Relaxed structures from a DFT study of a neutral As atom on Si's site in H-covered Si(001)-2×1, strained by −3.0% in its plane

They can include metastable forms and reference structures, such as a clean host or a free molecule. Learned potentials proposed many of the starting structures, and made any amorphous part.

A slab (AsH48Si223), relaxed in r2SCAN+rVV10 with the first 64 atoms held:
272
Lattice="14.9135 0 0 0 14.9135 0 0 0 32.5" pbc="T T F"
H 1.111 1.864 6
H 2.618 1.864 6
H 4.839 1.864 6
H 6.346 1.864 6
H 8.568 1.864 6
H 10.074 1.864 6
H 12.296 1.864 6
H 13.803 1.864 6
H 1.111 5.593 6
H 2.618 5.593 6
H 4.839 5.593 6
H 6.346 5.593 6
H 8.568 5.593 6
H 10.074 5.593 6
H 12.296 5.593 6
H 13.803 5.593 6
H 1.111 9.321 6
H 2.618 9.321 6
H 4.839 9.321 6
H 6.346 9.321 6
H 8.568 9.321 6
H 10.074 9.321 6
H 12.296 9.321 6
H 13.803 9.321 6
H 1.111 13.049 6
H 2.618 13.049 6
H 4.839 13.049 6
H 6.346 13.049 6
H 8.568 13.049 6
H 10.074 13.049 6
H 12.296 13.049 6
H 13.803 13.049 6
Si 0 1.864 6.993
Si 3.728 1.864 6.993
Si 7.457 1.864 6.993
Si 11.185 1.864 6.993
Si 0 5.593 6.993
Si 3.728 5.593 6.993
Si 7.457 5.593 6.993
Si 11.185 5.593 6.993
Si 0 9.321 6.993
Si 3.728 9.321 6.993
Si 7.457 9.321 6.993
Si 11.185 9.321 6.993
Si 0 13.049 6.993
Si 3.728 13.049 6.993
Si 7.457 13.049 6.993
Si 11.185 13.049 6.993
Si 0 0 8.38
Si 3.728 0 8.38
Si 7.457 0 8.38
Si 11.185 0 8.38
Si 0 3.728 8.38
Si 3.728 3.728 8.38
Si 7.457 3.728 8.38
Si 11.185 3.728 8.38
Si 0 7.457 8.38
Si 3.728 7.457 8.38
Si 7.457 7.457 8.38
Si 11.185 7.457 8.38
Si 0 11.185 8.38
Si 3.728 11.185 8.38
Si 7.457 11.185 8.38
Si 11.185 11.185 8.38
Si 1.865 0.001 9.766
Si 5.593 0 9.77
Si 9.321 -0.001 9.765
Si 13.049 -0.001 9.771
Si 1.864 3.729 9.765
Si 5.593 3.728 9.77
Si 9.321 3.727 9.764
Si 13.049 3.728 9.771
Si 1.864 7.457 9.765
Si 5.593 7.458 9.77
Si 9.321 7.458 9.764
Si 13.049 7.457 9.77
Si 1.864 11.185 9.766
Si 5.592 11.186 9.77
Si 9.321 11.186 9.765
Si 13.049 11.184 9.771
Si 9.322 5.593 11.149
Si 1.865 1.866 11.153
Si 5.592 1.864 11.161
Si 9.323 1.863 11.15
Si 13.051 1.864 11.162
Si 1.863 5.593 11.152
Si 5.591 5.593 11.159
Si 13.05 5.592 11.162
Si 1.863 9.321 11.153
Si 5.59 9.322 11.161
Si 9.321 9.321 11.15
Si 13.048 9.32 11.163
Si 1.864 13.05 11.151
Si 9.321 13.049 11.152
Si 13.05 13.049 11.162
Si 5.592 13.05 11.162
Si 0.007 1.864 12.547
Si 3.725 1.864 12.548
Si 7.464 1.86 12.542
Si 11.18 1.861 12.546
Si 0.006 5.593 12.547
Si 3.723 5.593 12.545
Si 7.463 5.594 12.54
Si 11.178 5.592 12.545
Si 0.005 9.323 12.547
Si 3.722 9.322 12.548
Si 7.461 9.327 12.542
Si 11.176 9.321 12.547
Si 11.179 13.048 12.545
Si 0.006 13.05 12.546
Si 3.721 13.05 12.545
Si 7.463 13.05 12.545
Si 0.011 0 13.935
Si 3.715 0 13.936
Si 7.468 0 13.936
Si 0.012 3.729 13.935
Si 3.715 3.732 13.938
Si 7.469 3.729 13.926
Si 11.181 3.728 13.933
Si 0.01 7.458 13.935
Si 3.712 7.455 13.936
Si 7.467 7.459 13.926
Si 11.178 7.454 13.936
Si 0.01 11.187 13.935
Si 3.714 11.187 13.936
Si 7.467 11.187 13.936
Si 11.175 11.185 13.936
Si 11.176 14.911 13.935
Si 1.863 0 15.348
Si 1.863 3.727 15.349
Si 5.6 3.714 15.3
Si 9.318 3.708 15.337
Si 13.051 3.725 15.306
Si 1.861 7.461 15.349
Si 5.597 7.476 15.298
Si 9.314 7.474 15.34
Si 13.05 7.46 15.307
Si 1.862 11.188 15.348
Si 5.59 11.191 15.302
Si 9.32 11.189 15.345
Si 13.049 11.187 15.305
Si 5.592 14.911 15.302
Si 9.322 14.908 15.344
Si 13.05 14.912 15.305
Si 1.861 1.863 16.747
Si 5.584 1.858 16.689
Si 9.33 1.856 16.747
Si 13.053 1.861 16.687
Si 1.861 5.594 16.741
Si 5.539 5.596 16.656
Si 9.375 5.589 16.706
Si 13.049 5.593 16.682
Si 1.859 9.325 16.747
Si 5.582 9.33 16.688
Si 9.327 9.329 16.748
Si 13.051 9.324 16.687
Si 9.322 13.048 16.749
Si 13.05 13.049 16.688
Si 1.862 13.051 16.748
Si 5.589 13.051 16.689
Si 3.753 1.862 18.109
Si 7.427 1.853 18.091
Si 11.221 1.86 18.108
Si 14.883 1.862 18.11
Si 3.745 5.597 18.125
As 7.428 5.592 18.108
Si 11.226 5.594 18.125
Si 14.881 5.592 18.112
Si 3.751 9.33 18.109
Si 7.424 9.331 18.092
Si 11.22 9.328 18.108
Si 14.881 9.322 18.11
Si 7.425 13.049 18.104
Si 14.882 13.049 18.108
Si 3.755 13.053 18.107
Si 11.217 13.051 18.107
Si 3.77 0.001 19.5
Si 11.234 -0.001 19.501
Si 3.766 3.725 19.499
Si 7.416 3.676 19.534
Si 11.241 3.722 19.5
Si 14.868 3.726 19.498
Si 3.764 7.469 19.5
Si 7.41 7.508 19.535
Si 11.239 7.467 19.499
Si 14.866 7.457 19.498
Si 3.769 11.192 19.501
Si 7.408 11.186 19.504
Si 11.232 11.19 19.501
Si 14.866 11.186 19.499
Si 7.41 14.911 19.504
Si 14.867 14.911 19.5
Si 1.862 0.001 20.803
Si 1.86 3.731 20.806
Si 9.34 3.735 20.81
Si 9.337 7.45 20.808
Si 1.857 7.46 20.807
Si 1.86 11.188 20.803
Si 9.321 11.187 20.799
Si 9.323 14.912 20.799
Si 5.589 0.001 20.974
Si 13.051 -0.001 20.977
Si 5.576 3.738 20.981
Si 13.055 3.728 20.98
Si 5.573 7.454 20.984
Si 13.053 7.457 20.979
Si 5.587 11.188 20.974
Si 13.049 11.187 20.977
Si 1.862 1.865 22.162
Si 9.316 1.86 22.16
Si 1.861 5.595 22.164
Si 9.319 5.593 22.173
Si 1.859 9.325 22.163
Si 9.313 9.324 22.159
Si 9.32 13.05 22.163
Si 1.862 13.051 22.163
Si 5.592 1.863 22.394
Si 13.05 1.863 22.397
Si 5.589 5.595 22.407
Si 13.05 5.593 22.398
Si 5.589 9.328 22.397
Si 13.048 9.324 22.396
Si 5.59 13.051 22.396
Si 13.05 13.05 22.399
Si 0.093 1.867 23.677
Si 3.633 1.867 23.672
Si 7.547 1.868 23.673
Si 11.091 1.864 23.671
Si 0.092 5.596 23.679
Si 3.629 5.594 23.68
Si 7.547 5.595 23.681
Si 11.095 5.591 23.68
Si 0.09 9.326 23.678
Si 3.63 9.321 23.673
Si 7.546 9.323 23.673
Si 11.089 9.318 23.669
Si 3.634 13.05 23.674
Si 11.091 13.048 23.674
Si 0.093 13.054 23.678
Si 7.547 13.052 23.672
Si 0.671 0.004 24.942
Si 3.064 0.001 24.939
Si 8.121 0.003 24.938
Si 10.513 0 24.937
Si 0.667 3.731 24.943
Si 3.059 3.728 24.943
Si 8.123 3.729 24.943
Si 10.516 3.725 24.941
Si 0.665 7.461 24.943
Si 3.058 7.46 24.944
Si 8.123 7.462 24.943
Si 10.515 7.458 24.941
Si 0.668 11.189 24.943
Si 3.061 11.186 24.94
Si 8.121 11.188 24.938
Si 10.513 11.182 24.935
H 0.093 0.008 26.317
H 3.649 0.004 26.312
H 7.537 0.008 26.311
H 11.096 0.006 26.311
H 0.086 3.732 26.317
H 3.645 3.727 26.316
H 7.538 3.73 26.316
H 11.098 3.722 26.315
H 0.084 7.461 26.318
H 3.642 7.459 26.317
H 7.538 7.462 26.315
H 11.097 7.459 26.315
H 0.088 11.19 26.318
H 3.646 11.181 26.313
H 7.538 11.183 26.311
H 11.097 11.172 26.309

A slab (AsH48Si223), relaxed in r2SCAN+rVV10 with the first 64 atoms held:
272
Lattice="14.9135 0 0 0 14.9135 0 0 0 32.5" pbc="T T F"
H 1.111 1.864 6
H 2.618 1.864 6
H 4.839 1.864 6
H 6.346 1.864 6
H 8.568 1.864 6
H 10.074 1.864 6
H 12.296 1.864 6
H 13.803 1.864 6
H 1.111 5.593 6
H 2.618 5.593 6
H 4.839 5.593 6
H 6.346 5.593 6
H 8.568 5.593 6
H 10.074 5.593 6
H 12.296 5.593 6
H 13.803 5.593 6
H 1.111 9.321 6
H 2.618 9.321 6
H 4.839 9.321 6
H 6.346 9.321 6
H 8.568 9.321 6
H 10.074 9.321 6
H 12.296 9.321 6
H 13.803 9.321 6
H 1.111 13.049 6
H 2.618 13.049 6
H 4.839 13.049 6
H 6.346 13.049 6
H 8.568 13.049 6
H 10.074 13.049 6
H 12.296 13.049 6
H 13.803 13.049 6
Si 0 1.864 6.993
Si 3.728 1.864 6.993
Si 7.457 1.864 6.993
Si 11.185 1.864 6.993
Si 0 5.593 6.993
Si 3.728 5.593 6.993
Si 7.457 5.593 6.993
Si 11.185 5.593 6.993
Si 0 9.321 6.993
Si 3.728 9.321 6.993
Si 7.457 9.321 6.993
Si 11.185 9.321 6.993
Si 0 13.049 6.993
Si 3.728 13.049 6.993
Si 7.457 13.049 6.993
Si 11.185 13.049 6.993
Si 0 0 8.38
Si 3.728 0 8.38
Si 7.457 0 8.38
Si 11.185 0 8.38
Si 0 3.728 8.38
Si 3.728 3.728 8.38
Si 7.457 3.728 8.38
Si 11.185 3.728 8.38
Si 0 7.457 8.38
Si 3.728 7.457 8.38
Si 7.457 7.457 8.38
Si 11.185 7.457 8.38
Si 0 11.185 8.38
Si 3.728 11.185 8.38
Si 7.457 11.185 8.38
Si 11.185 11.185 8.38
Si 1.864 0 9.764
Si 5.593 0.001 9.77
Si 9.321 -0.001 9.764
Si 13.05 -0.001 9.77
Si 1.864 3.727 9.765
Si 5.595 3.725 9.772
Si 9.319 3.722 9.765
Si 13.05 3.725 9.77
Si 1.864 7.458 9.766
Si 5.593 7.458 9.767
Si 9.32 7.456 9.761
Si 13.049 7.456 9.771
Si 1.864 11.188 9.765
Si 5.594 11.192 9.77
Si 9.319 11.189 9.767
Si 13.049 11.187 9.771
Si 9.34 5.595 11.148
Si 9.337 9.316 11.15
Si 1.863 1.863 11.153
Si 5.59 1.863 11.166
Si 9.325 1.861 11.155
Si 13.051 1.862 11.163
Si 1.861 5.592 11.15
Si 5.576 5.598 11.16
Si 13.054 5.59 11.161
Si 1.859 9.323 11.15
Si 5.573 9.319 11.157
Si 13.053 9.321 11.161
Si 1.863 13.051 11.153
Si 5.589 13.052 11.166
Si 9.324 13.05 11.155
Si 13.051 13.05 11.163
Si 0.007 1.863 12.549
Si 3.72 1.862 12.548
Si 7.464 1.864 12.544
Si 11.182 1.86 12.549
Si 7.465 5.54 12.515
Si 3.713 9.33 12.55
Si 7.459 9.375 12.515
Si 0.006 13.051 12.549
Si 3.719 13.053 12.549
Si 7.463 13.051 12.544
Si 11.181 13.051 12.548
Si 0.008 5.591 12.55
Si 3.714 5.585 12.551
Si 11.188 5.583 12.55
Si 0.005 9.323 12.55
Si 11.187 9.328 12.551
Si 0.012 0 13.939
Si 3.715 0.001 13.941
Si 7.468 0 13.943
Si 11.176 -0.001 13.941
Si 0.013 3.726 13.938
Si 3.713 3.723 13.94
Si 11.18 3.721 13.94
Si 0.012 7.457 13.935
Si 3.708 7.458 13.923
As 7.468 7.458 13.939
Si 11.186 7.455 13.924
Si 0.011 11.187 13.938
Si 3.711 11.192 13.94
Si 11.179 11.19 13.94
Si 7.47 3.717 13.957
Si 7.467 11.197 13.957
Si 5.591 0.001 15.308
Si 13.051 -0.001 15.309
Si 5.586 3.721 15.309
Si 13.054 3.725 15.31
Si 5.541 7.46 15.347
Si 13.052 7.456 15.315
Si 5.584 11.194 15.31
Si 13.052 11.187 15.31
Si 1.863 0 15.352
Si 1.862 3.726 15.353
Si 9.331 3.719 15.354
Si 1.864 7.457 15.358
Si 9.375 7.452 15.389
Si 1.861 11.188 15.353
Si 9.329 11.192 15.353
Si 9.323 14.912 15.352
Si 5.594 1.861 16.696
Si 13.052 1.862 16.692
Si 5.601 5.576 16.699
Si 13.053 5.589 16.691
Si 5.598 9.341 16.702
Si 13.051 9.323 16.691
Si 5.591 13.055 16.696
Si 13.05 13.05 16.692
Si 1.864 1.863 16.752
Si 9.323 1.858 16.756
Si 1.865 5.59 16.751
Si 9.318 5.573 16.762
Si 1.863 9.324 16.751
Si 9.314 9.336 16.759
Si 1.863 13.051 16.752
Si 9.321 13.053 16.756
Si 3.759 1.865 18.112
Si 7.427 1.862 18.113
Si 11.22 1.863 18.112
Si 14.884 1.862 18.112
Si 3.758 5.597 18.111
Si 7.428 5.59 18.123
Si 11.223 5.595 18.113
Si 14.884 5.591 18.112
Si 3.754 9.321 18.113
Si 7.426 9.321 18.123
Si 11.219 9.319 18.11
Si 14.883 9.32 18.112
Si 7.425 13.05 18.113
Si 14.883 13.049 18.112
Si 3.757 13.053 18.113
Si 11.218 13.05 18.112
Si 3.775 0.002 19.504
Si 7.411 -0.001 19.505
Si 11.233 0 19.503
Si 14.868 -0.001 19.503
Si 3.779 3.73 19.501
Si 7.413 3.722 19.508
Si 11.232 3.727 19.501
Si 14.869 3.726 19.501
Si 3.777 7.458 19.504
Si 7.411 7.455 19.51
Si 11.231 7.457 19.503
Si 14.869 7.455 19.501
Si 3.775 11.188 19.502
Si 7.41 11.189 19.507
Si 11.229 11.186 19.501
Si 14.868 11.185 19.501
Si 1.864 0 20.804
Si 9.323 -0.001 20.804
Si 1.867 3.73 20.801
Si 9.325 3.727 20.806
Si 1.865 7.457 20.803
Si 9.323 7.456 20.807
Si 1.864 11.185 20.802
Si 9.322 11.185 20.805
Si 5.593 0 20.98
Si 13.051 -0.001 20.978
Si 5.593 3.728 20.981
Si 13.051 3.728 20.977
Si 5.592 7.457 20.983
Si 13.051 7.456 20.978
Si 5.591 11.186 20.981
Si 13.049 11.183 20.976
Si 1.866 1.865 22.161
Si 9.323 1.863 22.164
Si 1.866 5.592 22.162
Si 9.323 5.591 22.164
Si 1.866 9.321 22.162
Si 9.321 9.321 22.164
Si 1.865 13.049 22.161
Si 9.322 13.05 22.164
Si 5.593 1.864 22.4
Si 13.05 1.864 22.396
Si 5.594 5.592 22.401
Si 13.05 5.592 22.397
Si 5.593 9.322 22.401
Si 13.05 9.32 22.397
Si 13.05 13.048 22.396
Si 5.593 13.05 22.4
Si 0.095 1.866 23.672
Si 3.635 1.863 23.675
Si 7.552 1.865 23.675
Si 11.095 1.862 23.675
Si 0.094 5.594 23.673
Si 3.635 5.591 23.676
Si 7.552 5.593 23.676
Si 11.094 5.591 23.675
Si 0.094 9.322 23.673
Si 3.635 9.32 23.675
Si 7.551 9.322 23.676
Si 11.093 9.32 23.675
Si 0.093 13.049 23.673
Si 3.635 13.048 23.675
Si 11.093 13.047 23.674
Si 7.551 13.05 23.676
Si 0.667 0.001 24.937
Si 3.059 -0.001 24.94
Si 8.127 0.001 24.941
Si 0.668 3.729 24.939
Si 3.06 3.727 24.941
Si 8.127 3.728 24.942
Si 10.52 3.727 24.941
Si 0.668 7.457 24.939
Si 3.06 7.456 24.941
Si 8.126 7.457 24.942
Si 10.519 7.456 24.941
Si 0.668 11.186 24.939
Si 3.06 11.184 24.941
Si 8.126 11.186 24.942
Si 10.519 11.184 24.941
Si 10.52 14.911 24.941
H 0.083 0.003 26.311
H 3.641 -0.001 26.314
H 7.544 0.002 26.315
H 0.084 3.731 26.313
H 3.643 3.727 26.315
H 7.544 3.729 26.316
H 11.102 3.727 26.315
H 0.084 7.458 26.313
H 3.643 7.455 26.315
H 7.543 7.457 26.316
H 11.101 7.456 26.314
H 0.084 11.185 26.313
H 3.643 11.183 26.315
H 7.544 11.186 26.316
H 11.101 11.182 26.315
H 11.102 14.91 26.315

A slab (AsH47Si223), relaxed in r2SCAN+rVV10 with the first 64 atoms held:
271
Lattice="14.9135 0 0 0 14.9135 0 0 0 32.5" pbc="T T F"
H 1.111 1.864 6
H 2.618 1.864 6
H 4.839 1.864 6
H 6.346 1.864 6
H 8.568 1.864 6
H 10.074 1.864 6
H 12.296 1.864 6
H 13.803 1.864 6
H 1.111 5.593 6
H 2.618 5.593 6
H 4.839 5.593 6
H 6.346 5.593 6
H 8.568 5.593 6
H 10.074 5.593 6
H 12.296 5.593 6
H 13.803 5.593 6
H 1.111 9.321 6
H 2.618 9.321 6
H 4.839 9.321 6
H 6.346 9.321 6
H 8.568 9.321 6
H 10.074 9.321 6
H 12.296 9.321 6
H 13.803 9.321 6
H 1.111 13.049 6
H 2.618 13.049 6
H 4.839 13.049 6
H 6.346 13.049 6
H 8.568 13.049 6
H 10.074 13.049 6
H 12.296 13.049 6
H 13.803 13.049 6
Si 0 1.864 6.993
Si 3.728 1.864 6.993
Si 7.457 1.864 6.993
Si 11.185 1.864 6.993
Si 0 5.593 6.993
Si 3.728 5.593 6.993
Si 7.457 5.593 6.993
Si 11.185 5.593 6.993
Si 0 9.321 6.993
Si 3.728 9.321 6.993
Si 7.457 9.321 6.993
Si 11.185 9.321 6.993
Si 0 13.049 6.993
Si 3.728 13.049 6.993
Si 7.457 13.049 6.993
Si 11.185 13.049 6.993
Si 0 0 8.38
Si 3.728 0 8.38
Si 7.457 0 8.38
Si 11.185 0 8.38
Si 0 3.728 8.38
Si 3.728 3.728 8.38
Si 7.457 3.728 8.38
Si 11.185 3.728 8.38
Si 0 7.457 8.38
Si 3.728 7.457 8.38
Si 7.457 7.457 8.38
Si 11.185 7.457 8.38
Si 0 11.185 8.38
Si 3.728 11.185 8.38
Si 7.457 11.185 8.38
Si 11.185 11.185 8.38
Si 1.864 0 9.764
Si 5.592 0 9.771
Si 9.321 0 9.765
Si 13.049 0 9.771
Si 1.864 3.728 9.765
Si 5.593 3.728 9.771
Si 9.321 3.728 9.765
Si 13.049 3.728 9.771
Si 1.864 7.457 9.765
Si 5.593 7.457 9.771
Si 9.321 7.457 9.765
Si 13.049 7.457 9.771
Si 1.864 11.185 9.765
Si 5.592 11.185 9.771
Si 9.321 11.185 9.765
Si 13.049 11.185 9.771
Si 1.864 1.864 11.15
Si 1.864 13.049 11.15
Si 5.592 1.864 11.162
Si 9.321 1.864 11.151
Si 13.05 1.864 11.162
Si 1.864 5.592 11.15
Si 5.592 5.593 11.162
Si 9.321 5.593 11.151
Si 13.05 5.592 11.162
Si 1.864 9.321 11.15
Si 5.592 9.321 11.162
Si 9.321 9.321 11.151
Si 13.05 9.321 11.162
Si 5.592 13.05 11.162
Si 9.321 13.05 11.151
Si 13.05 13.05 11.162
Si 0.008 1.863 12.545
Si 3.721 1.864 12.545
Si 7.463 1.863 12.545
Si 11.179 1.864 12.545
Si 0.007 5.592 12.545
Si 3.721 5.593 12.545
Si 7.463 5.592 12.545
Si 11.179 5.593 12.545
Si 0.007 9.321 12.545
Si 3.721 9.321 12.545
Si 7.463 9.321 12.545
Si 11.179 9.322 12.545
Si 0.008 13.05 12.545
Si 3.721 13.05 12.546
Si 7.463 13.05 12.545
Si 11.179 13.05 12.545
Si 0.014 0 13.936
Si 3.715 0 13.935
Si 7.468 0 13.936
Si 11.174 0 13.936
Si 0.012 3.727 13.934
Si 3.716 3.728 13.935
Si 7.468 3.728 13.934
Si 11.174 3.728 13.934
Si 0.013 7.456 13.934
Si 3.716 7.457 13.934
Si 7.468 7.457 13.934
Si 11.174 7.457 13.934
Si 0.012 11.186 13.934
Si 3.716 11.186 13.935
Si 7.468 11.185 13.934
Si 11.174 11.186 13.934
Si 5.591 0 15.302
Si 9.321 0 15.347
Si 13.051 0 15.301
Si 1.864 3.727 15.347
Si 5.592 3.728 15.301
Si 9.321 3.728 15.345
Si 13.05 3.727 15.301
Si 1.864 7.457 15.347
Si 5.592 7.457 15.301
Si 9.321 7.457 15.345
Si 13.05 7.457 15.301
Si 1.864 11.186 15.347
Si 5.592 11.186 15.301
Si 9.321 11.186 15.345
Si 13.05 11.187 15.301
Si 1.865 0 15.352
Si 1.865 1.866 16.749
Si 5.59 1.864 16.683
Si 9.321 1.865 16.745
Si 13.051 1.863 16.683
Si 1.864 5.592 16.745
Si 5.591 5.592 16.682
Si 9.321 5.592 16.742
Si 13.052 5.591 16.68
Si 1.864 9.322 16.745
Si 5.591 9.322 16.682
Si 9.321 9.322 16.742
Si 13.052 9.322 16.68
Si 1.865 13.047 16.749
Si 5.59 13.05 16.683
Si 9.321 13.049 16.745
Si 13.051 13.05 16.683
Si 3.761 1.868 18.109
Si 7.423 1.863 18.102
Si 11.218 1.862 18.102
Si 14.881 1.866 18.107
Si 3.759 5.591 18.103
Si 7.424 5.592 18.1
Si 11.219 5.589 18.097
Si 14.882 5.592 18.104
Si 3.759 9.322 18.103
Si 7.424 9.322 18.1
Si 11.219 9.324 18.097
Si 14.882 9.321 18.104
Si 3.762 13.046 18.109
Si 14.881 13.048 18.107
Si 7.423 13.051 18.101
Si 11.218 13.051 18.102
Si 3.773 0 19.494
Si 7.408 0 19.493
Si 11.23 0 19.495
Si 14.865 0 19.496
Si 3.779 3.733 19.501
Si 7.406 3.728 19.49
Si 11.235 3.726 19.489
Si 14.866 3.731 19.497
Si 3.771 7.457 19.489
Si 7.407 7.457 19.487
Si 11.24 7.457 19.48
Si 14.868 7.457 19.494
Si 3.779 11.181 19.501
Si 7.406 11.186 19.489
Si 11.235 11.187 19.489
Si 14.866 11.183 19.497
Si 1.863 0 20.794
Si 9.318 0 20.794
Si 1.865 3.73 20.796
Si 9.32 3.72 20.781
Si 1.864 7.457 20.795
Si 9.328 7.457 20.77
Si 1.865 11.184 20.796
Si 9.32 11.194 20.781
Si 5.591 0 20.969
Si 13.047 0 20.972
Si 5.599 3.737 20.98
Si 13.047 3.731 20.974
Si 5.588 7.457 20.963
Si 13.048 7.457 20.967
Si 5.599 11.177 20.98
Si 13.046 11.182 20.974
Si 9.326 5.592 22.123
Si 9.326 9.321 22.122
Si 1.862 1.864 22.153
Si 9.318 1.865 22.151
Si 1.865 5.594 22.156
Si 1.865 9.32 22.156
Si 1.862 13.049 22.153
Si 9.318 13.048 22.152
Si 5.591 1.865 22.388
Si 13.046 1.866 22.392
Si 5.601 5.608 22.4
Si 13.043 5.599 22.394
Si 5.601 9.306 22.4
Si 13.043 9.315 22.394
Si 5.591 13.049 22.388
Si 13.046 13.048 22.392
Si 7.583 5.643 23.648
Si 7.583 9.27 23.648
Si 0.092 1.865 23.666
Si 3.633 1.865 23.665
Si 7.547 1.875 23.664
Si 11.086 1.867 23.667
Si 0.091 5.594 23.666
Si 3.636 5.596 23.67
Si 11.071 5.592 23.657
Si 0.091 9.319 23.667
Si 3.636 9.317 23.67
Si 11.071 9.322 23.656
Si 0.092 13.049 23.666
Si 3.633 13.049 23.665
Si 7.547 13.039 23.664
Si 11.086 13.047 23.667
Si 0.667 0 24.931
Si 3.06 0 24.93
Si 8.119 0 24.928
Si 10.512 0 24.929
Si 0.668 3.729 24.931
Si 3.061 3.729 24.931
Si 10.503 3.732 24.928
Si 8.111 3.759 24.917
Si 0.664 7.457 24.935
Si 3.056 7.457 24.939
Si 10.425 7.457 24.886
Si 0.668 11.184 24.931
Si 3.061 11.185 24.931
Si 8.111 11.155 24.917
Si 10.503 11.182 24.928
As 7.991 7.457 25.137
H 0.085 0 26.305
H 3.642 0 26.304
H 7.538 0 26.302
H 11.092 0.001 26.304
H 0.087 3.729 26.305
H 3.641 3.726 26.306
H 11.088 3.743 26.301
H 7.523 3.765 26.289
H 0.078 7.456 26.307
H 3.638 7.458 26.312
H 10.969 7.458 26.276
H 7.523 11.148 26.289
H 0.087 11.184 26.305
H 3.641 11.188 26.306
H 11.088 11.17 26.301
